Relaxed surfaces of NiFe4 (R-3m)

Miller indices refer to the conventional cell with roughly a = 4.0 Å, c = 12.3 Å. A slab's termination, or an adsorbate's site, needn't be the most stable one. Unless it was free, the lattice is the bulk crystal's, which may come from another functional.

A (11-20) slab (24 Fe and 6 Ni atoms, net moment 73.2 μB), relaxed in r2SCAN+rVV10:
30
Lattice="4.7288 0 0 1.3153 6.064 0 0 0 24.1841" pbc="T T F"
Fe 2.087 1.217 7.057
Fe 4.303 2.406 7.069
Fe 1.741 3.658 7.069
Fe 3.957 4.847 7.057
Ni 0 0 7.192
Fe 3.412 0.607 9.069
Fe 0.868 1.829 9.077
Ni 3.022 3.032 9.084
Fe 5.176 4.235 9.077
Fe 2.632 5.457 9.069
Ni 0 0 11.074
Fe 2.146 1.212 11.092
Fe 4.32 2.432 11.095
Fe 1.725 3.632 11.095
Fe 3.898 4.852 11.092
Fe 3.431 0.6 13.089
Fe 0.876 1.82 13.092
Ni 3.022 3.032 13.11
Fe 5.168 4.244 13.092
Fe 2.613 5.464 13.089
Ni 0 0 15.1
Fe 2.154 1.203 15.107
Fe 4.339 2.425 15.116
Fe 1.705 3.639 15.116
Fe 3.89 4.861 15.107
Ni 3.022 3.032 16.992
Fe 3.448 0.626 17.115
Fe 0.935 1.815 17.127
Fe 5.109 4.249 17.127
Fe 2.596 5.438 17.115

A (01-15) slab (24 Fe and 6 Ni atoms, net moment 72.8 μB), relaxed in r2SCAN+rVV10:
30
Lattice="4.0176 0 0 2.0088 7.114 0 0 0 24.2404" pbc="T T F"
Fe 4.018 1.458 7.112
Fe 2.009 2.837 7.063
Fe 4.018 4.333 7.09
Fe 4.018 7.098 7.074
Ni 2.009 5.712 7.219
Fe 4.018 0.049 9.102
Fe 2.009 1.449 9.061
Ni 4.018 2.89 9.09
Fe 2.009 4.294 9.107
Fe 4.018 5.734 9.118
Ni 2.009 0.054 11.113
Fe 4.018 1.479 11.127
Fe 2.009 2.889 11.117
Fe 4.018 4.306 11.119
Fe 2.009 5.729 11.104
Fe 4.018 0.065 13.121
Fe 2.009 1.482 13.123
Fe 4.018 2.893 13.114
Ni 2.009 4.318 13.127
Fe 4.018 5.757 13.137
Fe 2.009 0.077 15.133
Fe 4.018 4.322 15.138
Fe 2.009 5.752 15.122
Ni 4.018 1.482 15.151
Fe 2.009 2.923 15.179
Ni 4.018 5.773 17.022
Fe 4.018 2.914 17.128
Fe 4.018 0.039 17.15
Fe 2.009 1.535 17.178
Fe 2.009 4.388 17.167

A (01-12) slab (16 Fe and 4 Ni atoms, net moment 49.2 μB), relaxed in r2SCAN+rVV10:
20
Lattice="4.0176 0 0 0 4.7288 0 0 0 25.6544" pbc="T T F"
Fe 0 3.888 7.227
Fe 2.009 2.446 7.67
Ni 0 1.306 8.371
Fe 2.009 4.714 8.728
Fe 0 3.462 9.501
Fe 2.009 2.172 10.095
Fe 0 0.898 10.732
Ni 2.009 4.333 11.29
Fe 0 3.033 11.925
Fe 2.009 1.757 12.516
Fe 0 0.482 13.139
Fe 2.009 3.935 13.729
Ni 0 2.635 14.364
Fe 2.009 1.341 14.922
Fe 0 0.067 15.559
Fe 2.009 3.506 16.153
Fe 0 2.254 16.927
Ni 2.009 0.933 17.283
Fe 0 4.522 17.985
Fe 2.009 3.08 18.427

A (12-32) slab (32 Fe and 8 Ni atoms, net moment 98.2 μB), relaxed in r2SCAN+rVV10:
40
Lattice="6.205 0 0 1.5989 7.2172 0 0 0 24.17" pbc="T T F"
Fe 5.812 7.18 7.215
Fe 0.428 0.779 7.4
Ni 2.654 1.725 7.775
Fe 4.911 2.531 7.842
Fe 0.982 3.405 8.078
Fe 3.236 4.384 8.324
Fe 5.54 5.15 8.634
Ni 1.591 6.092 8.864
Fe 3.884 6.917 8.999
Fe 4.569 0.656 9.396
Fe 0.656 1.539 9.644
Fe 2.93 2.477 9.936
Ni 5.214 3.309 10.175
Fe 1.295 4.2 10.402
Fe 3.565 5.096 10.652
Fe 5.831 5.989 10.932
Fe 1.912 6.874 11.182
Ni 2.6 0.538 11.429
Fe 4.891 1.412 11.703
Fe 0.964 2.304 11.945
Fe 3.236 3.218 12.225
Fe 5.514 4.11 12.467
Ni 1.6 4.984 12.741
Fe 3.887 5.866 12.988
Fe 6.173 6.751 13.238
Fe 0.635 0.427 13.518
Fe 2.905 1.322 13.768
Ni 5.192 2.213 13.995
Fe 1.27 3.046 14.234
Fe 3.544 3.984 14.526
Fe 5.836 4.867 14.774
Fe 1.915 5.823 15.171
Ni 4.208 6.647 15.306
Fe 4.865 0.373 15.536
Fe 0.964 1.139 15.846
Fe 3.218 2.118 16.092
Fe 5.494 2.991 16.328
Ni 1.546 3.797 16.395
Fe 3.772 4.743 16.77
Fe 6.192 5.56 16.955

A (11-29) slab (40 Fe and 10 Ni atoms, net moment 121.9 μB), relaxed in r2SCAN+rVV10:
50
Lattice="6.9587 0 0 -1.1598 7.3006 0 0 0 25.2283" pbc="T T F"
Fe -0.009 2.805 7.164
Fe 5.951 5.494 7.408
Ni 5.829 0.687 7.677
Fe 4.666 3.312 7.761
Fe 3.484 5.862 7.955
Fe 3.498 1.101 8.143
Fe 2.295 3.654 8.354
Ni 1.186 6.286 8.701
Fe 1.168 1.55 8.859
Fe 0.027 4.178 9.103
Fe 5.816 6.764 9.373
Fe 5.811 2.071 9.562
Ni 4.636 4.649 9.792
Fe 3.471 7.237 10.002
Fe 3.469 2.507 10.182
Fe 2.322 5.102 10.446
Fe 2.319 0.389 10.67
Ni 1.166 2.981 10.926
Fe 0.003 5.571 11.183
Fe 0.005 0.862 11.364
Fe 5.802 3.463 11.611
Fe 4.637 6.047 11.816
Ni 4.629 1.338 12.033
Fe 3.473 3.928 12.267
Fe 2.318 6.504 12.48
Fe 2.321 1.809 12.748
Fe 1.166 4.385 12.962
Ni 0.011 6.975 13.195
Fe 0.002 2.267 13.412
Fe 5.796 4.85 13.618
Fe 5.794 0.151 13.865
Fe 4.636 2.743 14.045
Ni 3.473 5.333 14.302
Fe 3.48 0.623 14.558
Fe 2.318 3.211 14.783
Fe 1.17 5.806 15.047
Fe 1.168 1.076 15.226
Ni 0.003 3.664 15.436
Fe 5.787 6.243 15.666
Fe 5.782 1.549 15.855
Fe 4.613 4.135 16.125
Fe 3.471 6.764 16.369
Ni 3.453 2.027 16.528
Fe 2.344 4.659 16.874
Fe 1.141 7.213 17.086
Fe 1.155 2.451 17.273
Fe -0.026 5.001 17.467
Ni -0.03 0.326 17.551
Fe 5.647 2.819 17.82
Fe 4.648 5.509 18.065

A (21-34) slab (36 Fe and 9 Ni atoms, net moment 111 μB), relaxed in r2SCAN+rVV10:
45
Lattice="4.7288 0 0 -1.3153 10.0667 0 0 0 24.7776" pbc="T T F"
Fe 0.497 7.984 7.195
Fe 1.004 0.577 7.394
Ni 0.015 3.193 7.729
Fe 3.924 5.946 7.808
Fe 3.027 8.636 7.992
Fe 3.443 1.246 8.223
Fe 2.565 3.928 8.413
Ni 1.741 6.65 8.759
Fe 0.866 9.359 9.036
Fe 1.33 1.967 9.268
Fe 0.428 4.705 9.472
Fe -0.449 7.37 9.711
Ni -1.306 10.065 9.99
Fe 3.84 2.698 10.202
Fe 2.998 5.377 10.419
Fe 2.122 8.095 10.71
Fe 2.597 0.733 10.963
Ni 1.701 3.439 11.187
Fe 0.832 6.136 11.423
Fe -0.008 8.819 11.655
Fe 0.407 1.469 11.908
Fe -0.453 4.167 12.125
Ni 3.413 6.86 12.389
Fe 2.551 9.553 12.652
Fe 3.007 2.184 12.87
Fe 2.106 4.901 13.123
Fe 1.266 7.584 13.355
Ni 1.713 0.213 13.59
Fe 0.816 2.92 13.815
Fe -0.024 5.625 14.068
Fe -0.9 8.343 14.358
Fe 4.302 0.955 14.576
Ni 3.405 3.655 14.788
Fe 2.547 6.349 15.066
Fe 1.67 9.014 15.306
Fe 2.083 1.686 15.51
Fe 1.232 4.36 15.742
Ni 0.358 7.07 16.019
Fe -0.467 9.791 16.365
Fe -0.029 2.406 16.554
Fe 3.8 5.083 16.785
Ni 3.398 0.46 17.049
Fe 2.903 7.773 16.969
Fe 2.409 3.076 17.383
Fe 1.601 5.736 17.583

A (12-35) slab (36 Fe and 9 Ni atoms, net moment 110.7 μB), relaxed in r2SCAN+rVV10:
45
Lattice="4.7288 0 0 1.7067 10.4917 0 0 0 23.4419" pbc="T T F"
Fe 4.184 3.019 7.124
Fe 2.051 7.252 7.131
Fe 3.421 9.331 7.142
Fe 5.558 5.108 7.151
Ni 2.934 0.924 7.293
Fe 1.719 2.822 8.126
Fe 0.432 0.714 8.177
Ni 3.037 4.895 8.229
Fe 4.317 6.995 8.179
Fe 5.613 9.103 8.222
Fe 3.892 2.44 9.399
Fe 5.177 4.535 9.39
Fe 1.719 6.641 9.386
Ni 3.011 8.734 9.419
Fe 2.595 0.325 9.453
Ni 1.315 2.109 10.55
Fe 2.616 4.197 10.555
Fe 3.897 6.295 10.557
Fe 5.169 8.385 10.563
Fe 1.724 10.486 10.557
Fe 3.468 1.751 11.706
Fe 4.743 3.856 11.705
Ni 1.315 5.94 11.721
Fe 2.616 8.024 11.737
Fe 3.891 10.129 11.736
Fe 0.907 1.394 12.885
Fe 2.19 3.495 12.878
Fe 3.463 5.585 12.885
Fe 4.743 7.683 12.886
Ni 6.044 9.771 12.892
Fe 3.058 1.063 13.989
Ni 4.348 3.146 14.023
Fe 3.467 9.44 14.043
Fe 0.912 5.239 14.056
Fe 2.183 7.345 14.051
Fe 1.747 2.777 15.22
Ni 4.323 6.985 15.213
Fe 0.492 0.674 15.264
Fe 3.042 4.885 15.263
Fe 5.64 9.058 15.316
Ni 2.719 0.464 16.149
Fe 3.939 2.548 16.299
Fe 5.308 4.628 16.311
Fe 1.802 6.772 16.291
Fe 3.176 8.861 16.317

A (10-14) slab (20 Fe and 5 Ni atoms, net moment 60.7 μB), relaxed in r2SCAN+rVV10:
25
Lattice="4.0176 0 0 0 6.205 0 0 0 25.2098" pbc="T T F"
Fe 0 4.953 7.155
Fe 2.009 3.011 7.561
Ni 0 0.984 8.103
Fe 2.009 5.297 8.44
Fe 0 3.306 8.87
Fe 2.009 1.357 9.355
Fe 0 5.586 9.839
Ni 2.009 3.631 10.315
Fe 0 1.658 10.781
Fe 2.009 5.915 11.199
Fe 0 3.919 11.691
Fe 2.009 1.968 12.134
Ni 0 0 12.605
Fe 2.009 4.237 13.076
Fe 0 2.286 13.519
Fe 2.009 0.29 14.011
Fe 0 4.547 14.429
Ni 2.009 2.574 14.895
Fe 0 0.619 15.371
Fe 2.009 4.848 15.854
Fe 0 2.899 16.339
Fe 2.009 0.908 16.77
Ni 0 5.221 17.107
Fe 2.009 3.194 17.649
Fe 0 1.252 18.055

A (11-23) slab (48 Fe and 12 Ni atoms, net moment 147.6 μB), relaxed in r2SCAN+rVV10:
60
Lattice="4.7288 0 0 -1.3153 13.4924 0 0 0 24.9741" pbc="T T F"
Ni 3.358 13.339 7.338
Fe 1.156 1.931 7.481
Fe 2.887 8.746 7.564
Fe 2.537 3.992 7.822
Fe -0.492 10.83 7.846
Fe 0.864 12.918 8.14
Fe 3.732 6.223 8.164
Fe 3.4 1.564 8.44
Fe 0.376 8.253 8.476
Ni -0.005 3.606 8.849
Ni 1.682 10.32 8.908
Fe 1.272 5.684 9.122
Fe 2.984 12.327 9.323
Fe 0.861 0.948 9.603
Fe 2.552 7.735 9.629
Fe 2.143 3.039 9.931
Fe -0.862 9.783 9.976
Fe 3.413 5.136 10.259
Fe 0.42 11.856 10.345
Ni 3.027 0.434 10.694
Ni -0.001 7.187 10.679
Fe 4.325 2.501 11.015
Fe 1.299 9.248 11.076
Fe 0.867 4.586 11.353
Fe 2.585 11.288 11.471
Fe 2.141 6.628 11.76
Fe -0.875 13.369 11.782
Fe 1.719 1.954 12.099
Fe 3.431 8.701 12.135
Ni 3.012 4.025 12.44
Ni 0.01 10.763 12.534
Fe -0.409 6.087 12.839
Fe 1.303 12.834 12.875
Fe 3.897 1.419 13.192
Fe 0.881 8.159 13.215
Fe 0.437 3.5 13.503
Fe 2.155 10.202 13.621
Fe 1.723 5.539 13.898
Fe 3.426 12.287 13.959
Ni 1.31 0.861 14.28
Ni 3.023 7.601 14.295
Fe 2.602 2.932 14.629
Fe -0.391 9.652 14.715
Fe 3.884 5.005 14.998
Fe 0.879 11.749 15.043
Fe 0.47 7.053 15.345
Fe 3.476 0.347 15.371
Fe 0.038 2.461 15.651
Fe 1.751 9.103 15.852
Ni 1.34 4.468 16.066
Ni 3.027 11.182 16.125
Fe 2.646 6.534 16.498
Fe -0.378 13.224 16.534
Fe 2.158 1.87 16.834
Fe -0.71 8.565 16.81
Fe 3.514 3.958 17.129
Fe 0.485 10.795 17.153
Fe 0.135 6.042 17.41
Fe 1.866 12.856 17.493
Ni 4.393 1.448 17.636

A (10-10) slab (36 Fe and 9 Ni atoms, net moment 110.2 μB), relaxed in r2SCAN+rVV10:
45
Lattice="4.0176 0 0 0 12.3623 0 0 0 23.4183" pbc="T T F"
Fe 0 7.575 7.112
Fe 0 10.077 7.075
Fe 0 2.531 7.167
Fe 0 5.088 7.15
Ni 0 0.116 7.303
Fe 2.009 9.051 8.142
Fe 2.009 11.496 8.145
Fe 2.009 1.639 8.244
Ni 2.009 4.111 8.219
Fe 2.009 6.567 8.158
Fe 0 0.856 9.449
Fe 0 3.294 9.385
Fe 0 5.782 9.374
Ni 0 8.25 9.398
Fe 0 10.706 9.39
Fe 2.009 4.957 10.535
Fe 2.009 7.401 10.528
Fe 2.009 9.893 10.538
Fe 2.009 2.473 10.569
Ni 2.009 12.354 10.562
Fe 0 1.655 11.73
Ni 0 4.121 11.709
Fe 0 6.587 11.688
Fe 0 9.086 11.708
Fe 0 11.518 11.71
Fe 2.009 5.769 12.85
Fe 2.009 0.841 12.891
Fe 2.009 3.285 12.883
Ni 2.009 8.25 12.857
Fe 2.009 10.711 12.88
Fe 0 2.46 14.044
Fe 0 4.948 14.033
Fe 0 7.386 13.969
Fe 0 9.898 14.029
Ni 0 12.354 14.02
Ni 2.009 4.13 15.2
Fe 2.009 6.602 15.174
Fe 2.009 1.674 15.26
Fe 2.009 9.108 15.273
Fe 2.009 11.552 15.276
Ni 0 8.126 16.116
Fe 0 0.667 16.306
Fe 0 3.153 16.268
Fe 0 5.71 16.251
Fe 0 10.527 16.343

A (22-43) slab (44 Fe and 11 Ni atoms, net moment 134.8 μB), relaxed in r2SCAN+rVV10 with the first 21 atoms held:
55
Lattice="6.9587 0 0 1.1598 8.4828 0 0 0 24.6757" pbc="T T F"
Fe 1.16 5.137 10.39
Fe 5.799 5.923 10.581
Fe 3.479 6.717 10.775
Ni 1.16 7.531 10.973
Fe 5.799 8.346 11.172
Fe 2.32 0.657 11.365
Fe 6.959 1.443 11.557
Fe 4.639 2.238 11.751
Ni 2.32 3.052 11.949
Fe 6.959 3.867 12.148
Fe 4.639 4.661 12.341
Fe 2.32 5.447 12.533
Fe 6.959 6.241 12.726
Ni 4.639 7.056 12.925
Fe 2.32 7.87 13.124
Fe 5.799 0.182 13.317
Fe 3.479 0.968 13.509
Fe 1.16 1.762 13.702
Ni 5.799 2.576 13.901
Fe 3.479 3.391 14.099
Fe 1.16 4.185 14.293
Ni 1.282 8.473 7.304
Fe 4.767 0.739 7.355
Fe 2.384 1.561 7.52
Fe 6.985 2.355 7.691
Fe 4.641 3.175 7.847
Ni 2.339 3.95 8.164
Fe 6.985 4.773 8.22
Fe 4.672 5.632 8.427
Fe 2.272 6.36 8.538
Fe 6.901 7.142 8.77
Ni 4.637 7.985 9.035
Fe 1.209 0.305 9.26
Fe 5.818 1.105 9.424
Fe 3.502 1.913 9.604
Fe 1.164 2.699 9.807
Ni 5.805 3.524 9.998
Fe 3.497 4.358 10.186
Fe 5.803 4.972 14.493
Fe 3.456 5.748 14.676
Ni 1.149 6.584 14.868
Fe 5.796 7.42 15.083
Fe 3.458 8.19 15.249
Fe 6.952 0.519 15.418
Fe 4.649 1.332 15.727
Ni 2.333 2.119 15.852
Fe 6.943 2.923 16.086
Fe 4.635 3.768 16.284
Fe 2.247 4.458 16.447
Fe 6.91 5.344 16.66
Ni 4.591 6.14 16.699
Fe 2.292 6.933 17.01
Fe 6.939 7.818 17.135
Fe 3.335 0.015 17.343
Fe 1.029 0.908 17.46

A (20-25) slab (32 Fe and 8 Ni atoms, net moment 98.1 μB), relaxed in r2SCAN+rVV10:
40
Lattice="4.0176 0 0 -2.0088 10.0772 0 0 0 24.1159" pbc="T T F"
Fe 0 0.119 7.055
Fe 2.009 1.907 7.077
Fe 2.009 6.215 7.099
Fe 0 3.99 7.163
Ni 0 8.026 7.217
Fe 0 2.033 8.497
Ni 2.009 4.075 8.477
Fe 0 6.026 8.488
Fe 2.009 8.095 8.5
Fe 0 10.067 8.467
Ni 0 0.006 9.93
Fe 2.009 2.019 9.924
Fe 2.009 6.065 9.912
Fe 0 4.018 9.954
Fe 0 8.041 9.959
Fe 0 2.02 11.333
Fe 2.009 4.028 11.339
Ni 0 6.033 11.349
Fe 2.009 8.058 11.343
Fe 0 10.057 11.346
Ni 2.009 2.009 12.767
Fe 0 4.014 12.777
Fe 2.009 6.022 12.783
Fe 0 8.062 12.769
Fe 2.009 10.061 12.773
Fe 2.009 0.001 14.157
Fe 0 1.977 14.204
Fe 2.009 4.024 14.162
Fe 0 6.023 14.192
Ni 2.009 8.036 14.185
Fe 2.009 2.016 15.628
Ni 0 3.967 15.639
Fe 2.009 6.009 15.619
Fe 0 8.052 15.648
Fe 2.009 10.024 15.616
Ni 2.009 0.016 16.899
Fe 0 1.827 17.017
Fe 2.009 4.052 16.953
Fe 0 6.135 17.039
Fe 2.009 7.923 17.061

A (11-23) slab (24 Fe and 6 Ni atoms, net moment 73.8 μB), relaxed in r2SCAN+rVV10 with the first 12 atoms held:
30
Lattice="4.7288 0 0 1.7067 6.7462 0 0 0 24.6067" pbc="T T F"
Fe 3.429 5.114 10.314
Ni 3.022 0.432 10.681
Fe 4.322 2.496 11.049
Fe 5.603 4.564 11.407
Fe 2.148 6.635 11.762
Fe 1.723 1.957 12.12
Ni 3.022 4.021 12.487
Fe 4.322 6.085 12.854
Fe 3.896 1.407 13.213
Fe 5.17 3.477 13.567
Fe 1.723 5.546 13.925
Ni 1.315 0.864 14.293
Ni 6.374 6.634 7.309
Fe 1.167 1.965 7.474
Fe 2.519 4.088 7.828
Fe 3.873 6.187 8.116
Fe 3.386 1.581 8.428
Ni 4.711 3.587 8.878
Fe 5.998 5.607 9.283
Fe 0.856 0.966 9.592
Fe 2.148 3.037 9.945
Fe 2.621 2.923 14.687
Fe 3.891 5.011 15.013
Fe 3.487 0.327 15.348
Fe 4.762 2.389 15.826
Ni 1.323 4.465 16.095
Fe 2.638 6.563 16.496
Fe 2.299 1.853 16.793
Fe 3.499 4.072 17.131
Fe 4.888 6.088 17.426

A (11-26) slab (32 Fe and 8 Ni atoms, net moment 98 μB), relaxed in r2SCAN+rVV10 with the first 16 atoms held:
40
Lattice="6.205 0 0 -2.6013 6.4542 0 0 0 25.3438" pbc="T T F"
Fe 0.368 2.649 10.517
Ni 4.606 0.606 10.8
Fe 0.038 5.017 11.082
Fe 4.296 2.982 11.385
Fe 2.315 0.933 11.653
Fe 3.971 5.352 11.956
Ni 2.005 3.309 12.238
Fe 0.038 1.266 12.521
Fe 1.694 5.685 12.823
Fe -0.286 3.636 13.091
Fe 3.971 1.601 13.394
Ni -0.597 6.012 13.676
Fe 3.642 3.969 13.959
Fe 1.694 1.933 14.262
Fe 3.317 6.339 14.529
Fe 1.37 4.304 14.832
Fe 3.265 1.212 7.156
Fe -1.255 5.692 7.467
Fe 3.027 3.631 7.678
Ni 1.052 1.583 8.019
Fe 2.616 6.035 8.175
Fe 0.702 3.975 8.431
Fe 4.962 2.013 8.677
Fe 0.383 6.368 9.09
Ni -1.585 4.348 9.386
Fe 2.665 2.31 9.643
Fe 0.673 0.273 9.961
Fe 2.313 4.681 10.196
Ni -0.591 2.26 15.118
Fe 3.661 0.211 15.397
Fe -0.889 4.626 15.718
Fe 3.309 2.619 15.964
Fe 1.349 0.571 16.223
Ni 3.013 4.964 16.542
Fe 1.068 2.892 16.92
Fe 5.275 0.895 17.159
Fe 0.748 5.303 17.421
Fe -1.294 3.298 17.676
Ni 3.02 1.188 17.807
Fe -1.577 5.795 18.123

A (21-31) slab (32 Fe and 8 Ni atoms, net moment 98 μB), relaxed in r2SCAN+rVV10:
40
Lattice="4.7288 0 0 -0.3914 9.3152 0 0 0 24.3431" pbc="T T F"
Fe 4.324 2.342 7.214
Fe 2.177 1.213 7.442
Ni 0.043 0.04 7.731
Fe 2.295 8.136 7.848
Fe 0.076 6.978 8.088
Fe 2.642 5.752 8.352
Fe 0.431 4.592 8.601
Ni 3.029 3.408 8.912
Fe 0.882 2.237 9.194
Fe 3.431 1.02 9.462
Fe 0.938 9.157 9.699
Fe 3.49 7.956 9.951
Ni 1.328 6.786 10.197
Fe 3.89 5.607 10.444
Fe 1.703 4.418 10.715
Fe 4.304 3.248 10.994
Fe 2.155 2.05 11.277
Ni 0.021 0.859 11.53
Fe 2.206 8.994 11.796
Fe 0.017 7.809 12.049
Fe 2.613 6.633 12.294
Fe 0.425 5.448 12.548
Ni 3.001 4.268 12.813
Fe 0.867 3.077 13.066
Fe 3.446 1.878 13.349
Fe 1.319 0.708 13.628
Fe 3.47 8.835 13.899
Ni 1.303 7.656 14.146
Fe 3.87 6.486 14.392
Fe 1.692 5.285 14.644
Fe 4.32 4.107 14.881
Fe 2.14 2.89 15.149
Ni -0.007 1.718 15.431
Fe 2.591 0.535 15.742
Fe -0.012 8.69 15.991
Fe 2.555 7.464 16.255
Fe 0.335 6.306 16.495
Ni 2.979 5.087 16.612
Fe 0.846 3.914 16.901
Fe 3.427 2.785 17.129

A (31-42) slab (44 Fe and 11 Ni atoms, net moment 135 μB), relaxed in r2SCAN+rVV10:
55
Lattice="4.7288 0 0 -2.0981 12.7762 0 0 0 24.435" pbc="T T F"
Fe 2.308 1.242 7.19
Fe 0.157 7.046 7.38
Ni 0.09 0.066 7.609
Fe 2.65 5.891 7.695
Fe 0.592 11.662 7.83
Fe 0.42 4.718 8.024
Fe -1.632 10.506 8.139
Ni 3.002 3.56 8.459
Fe 0.92 9.327 8.544
Fe 0.872 2.394 8.766
Fe -1.311 8.186 8.919
Fe 3.46 1.235 9.189
Ni 1.315 7.02 9.423
Fe 1.353 0.089 9.539
Fe -0.856 5.89 9.749
Fe 1.787 11.666 9.926
Fe 1.709 4.715 10.12
Ni -0.388 10.532 10.284
Fe -0.408 3.573 10.483
Fe 2.179 9.383 10.671
Fe 2.149 2.413 10.895
Fe -0.002 8.234 11.073
Ni 0.02 1.256 11.272
Fe 2.616 7.091 11.479
Fe 2.6 0.108 11.651
Fe 0.442 5.925 11.845
Fe -1.683 11.732 12.032
Ni 3.022 4.773 12.218
Fe 0.9 10.591 12.403
Fe 0.873 3.622 12.59
Fe -1.285 9.439 12.784
Fe 3.428 2.455 12.956
Ni 1.296 8.29 13.163
Fe 1.317 1.312 13.362
Fe -0.834 7.133 13.54
Fe 3.865 0.163 13.764
Fe 1.723 5.974 13.952
Ni -0.394 11.791 14.151
Fe -0.393 4.832 14.315
Fe 2.159 10.657 14.509
Fe 2.171 3.656 14.686
Fe -0.037 9.457 14.896
Ni 0 2.526 15.012
Fe 2.584 8.311 15.246
Fe 2.626 1.361 15.516
Fe 0.444 7.153 15.669
Fe 0.395 0.219 15.891
Ni 3.042 5.987 15.976
Fe 0.849 11.817 16.296
Fe 0.896 4.829 16.411
Fe -1.374 10.661 16.605
Fe 3.394 3.655 16.74
Ni 1.226 9.481 16.826
Fe 1.158 2.501 17.055
Fe -0.992 8.305 17.245

A (1 0 -1 10) slab (36 Fe and 9 Ni atoms, net moment 110.1 μB), relaxed in r2SCAN+rVV10:
45
Lattice="4.0176 0 0 0 12.3082 0 0 0 23.486" pbc="T T F"
Fe 0 4.008 7.126
Fe 0 6.444 7.138
Fe 0 8.977 7.148
Fe 0 1.509 7.195
Ni 0 11.387 7.287
Fe 2.009 0.031 8.19
Ni 2.009 2.503 8.203
Fe 2.009 4.962 8.177
Fe 2.009 7.428 8.199
Fe 2.009 9.879 8.243
Fe 0 0.827 9.423
Fe 0 3.301 9.385
Ni 0 5.759 9.424
Fe 0 8.221 9.403
Fe 0 10.66 9.455
Fe 2.009 1.662 10.544
Fe 2.009 4.12 10.566
Fe 2.009 6.569 10.587
Ni 2.009 9.032 10.6
Fe 2.009 11.501 10.568
Ni 0 0 11.743
Fe 0 2.468 11.69
Fe 0 4.925 11.738
Fe 0 7.383 11.748
Fe 0 9.84 11.796
Fe 2.009 0.807 12.918
Ni 2.009 3.277 12.886
Fe 2.009 5.74 12.899
Fe 2.009 8.188 12.92
Fe 2.009 10.646 12.942
Fe 0 1.648 14.031
Fe 0 4.087 14.083
Ni 0 6.549 14.062
Fe 0 9.008 14.101
Fe 0 11.481 14.063
Fe 2.009 2.429 15.243
Fe 2.009 4.88 15.287
Fe 2.009 7.346 15.309
Ni 2.009 9.805 15.283
Fe 2.009 12.278 15.296
Ni 0 0.922 16.199
Fe 0 3.331 16.338
Fe 0 5.865 16.348
Fe 0 10.799 16.291
Fe 0 8.301 16.36

A (1 1 -2 12) slab (48 Fe and 12 Ni atoms, net moment 146.5 μB), relaxed in r2SCAN+rVV10 with the first 22 atoms held:
60
Lattice="6.9587 0 0 2.3196 9.0303 0 0 0 24.9507" pbc="T T F"
Fe 3.479 5.166 10.547
Fe 2.32 3.005 10.737
Fe 1.16 0.849 10.933
Fe 2.32 7.718 11.123
Ni 8.119 5.548 11.293
Fe 6.959 3.378 11.464
Fe 5.799 1.218 11.653
Fe 6.959 8.091 11.85
Fe 5.799 5.931 12.039
Ni 4.639 3.761 12.21
Fe 3.479 1.591 12.381
Fe 4.639 8.461 12.57
Fe 3.479 6.304 12.767
Fe 2.32 4.143 12.956
Ni 1.16 1.973 13.127
Fe 2.32 8.834 13.297
Fe 8.119 6.673 13.487
Fe 6.959 4.516 13.683
Fe 5.799 2.356 13.873
Ni 4.639 0.186 14.043
Fe 5.799 7.046 14.214
Fe 4.639 4.886 14.403
Fe 7.224 1.643 7.153
Fe 8.293 8.305 7.37
Fe 7.017 5.908 7.504
Fe 4.713 1.597 7.818
Ni 5.871 3.757 7.784
Fe 5.873 8.404 7.968
Fe 4.669 6.254 8.167
Fe 3.507 4.045 8.309
Ni 2.363 1.866 8.578
Fe 3.51 8.755 8.649
Fe 2.334 6.527 8.851
Fe 1.17 4.355 9.052
Fe 6.964 2.243 9.34
Ni 5.795 0.085 9.532
Fe 6.983 6.951 9.612
Fe 5.817 4.819 9.843
Fe 4.631 2.649 10.014
Fe 3.485 0.472 10.183
Ni 4.63 7.35 10.359
Fe 3.483 2.725 14.594
Fe 2.328 0.57 14.805
Ni 3.492 7.422 14.941
Fe 2.311 5.26 15.141
Fe 1.137 3.085 15.315
Fe 6.943 0.905 15.479
Fe 8.091 7.795 15.693
Ni 6.954 5.654 15.877
Fe 5.765 3.528 16.137
Fe 4.643 1.346 16.245
Fe 5.813 8.22 16.467
Fe 4.655 5.99 16.631
Ni 3.42 3.852 16.686
Fe 2.321 1.686 16.991
Fe 3.461 8.486 17.117
Fe 2.286 6.38 17.249
Fe 1.093 4.096 17.433
Ni 6.951 1.921 17.503
Fe 8.095 8.855 17.792

A (22-43) slab (44 Fe and 11 Ni atoms, net moment 134.9 μB), relaxed in r2SCAN+rVV10 with the first 21 atoms held:
55
Lattice="6.9587 0 0 1.1598 8.4828 0 0 0 24.6807" pbc="T T F"
Fe 6.959 3.867 10.395
Fe 4.639 4.661 10.588
Fe 2.32 5.447 10.78
Fe 6.959 6.241 10.973
Ni 4.639 7.056 11.172
Fe 2.32 7.87 11.37
Fe 5.799 0.182 11.564
Fe 3.479 0.968 11.756
Fe 1.16 1.762 11.949
Ni 5.799 2.576 12.148
Fe 3.479 3.391 12.346
Fe 1.16 4.185 12.54
Fe 5.799 4.971 12.731
Fe 3.479 5.765 12.925
Ni 1.16 6.58 13.124
Fe 5.799 7.395 13.322
Fe 3.479 8.189 13.516
Fe 6.959 0.492 13.707
Fe 4.639 1.286 13.901
Ni 2.32 2.101 14.099
Fe 6.959 2.915 14.298
Fe 7.061 7.224 7.171
Fe 1.261 0.257 7.508
Ni 4.784 8.001 7.475
Fe 5.883 1.135 7.671
Fe 3.475 1.856 7.853
Fe 1.17 2.708 8.039
Ni 5.825 3.478 8.346
Fe 3.502 4.3 8.405
Fe 1.173 5.143 8.608
Fe 5.77 5.866 8.756
Fe 3.421 6.676 8.935
Ni 1.16 7.509 9.248
Fe 5.826 8.325 9.449
Fe 2.32 0.631 9.621
Fe 6.977 1.439 9.807
Fe 4.636 2.23 9.984
Ni 2.324 3.049 10.189
Fe 4.625 3.711 14.506
Fe 2.318 4.502 14.691
Fe 6.94 5.272 14.869
Ni 4.623 6.116 15.052
Fe 2.312 6.952 15.274
Fe 6.928 7.715 15.417
Fe 3.515 0.047 15.69
Fe 1.204 0.863 15.907
Ni 5.828 1.639 16.015
Fe 3.491 2.435 16.288
Fe 1.177 3.304 16.483
Fe 5.745 3.987 16.636
Fe 3.422 4.877 16.854
Ni 1.096 5.705 16.899
Fe 5.718 6.411 17.147
Fe 3.358 7.3 17.35
Fe 7.853 8.117 17.46
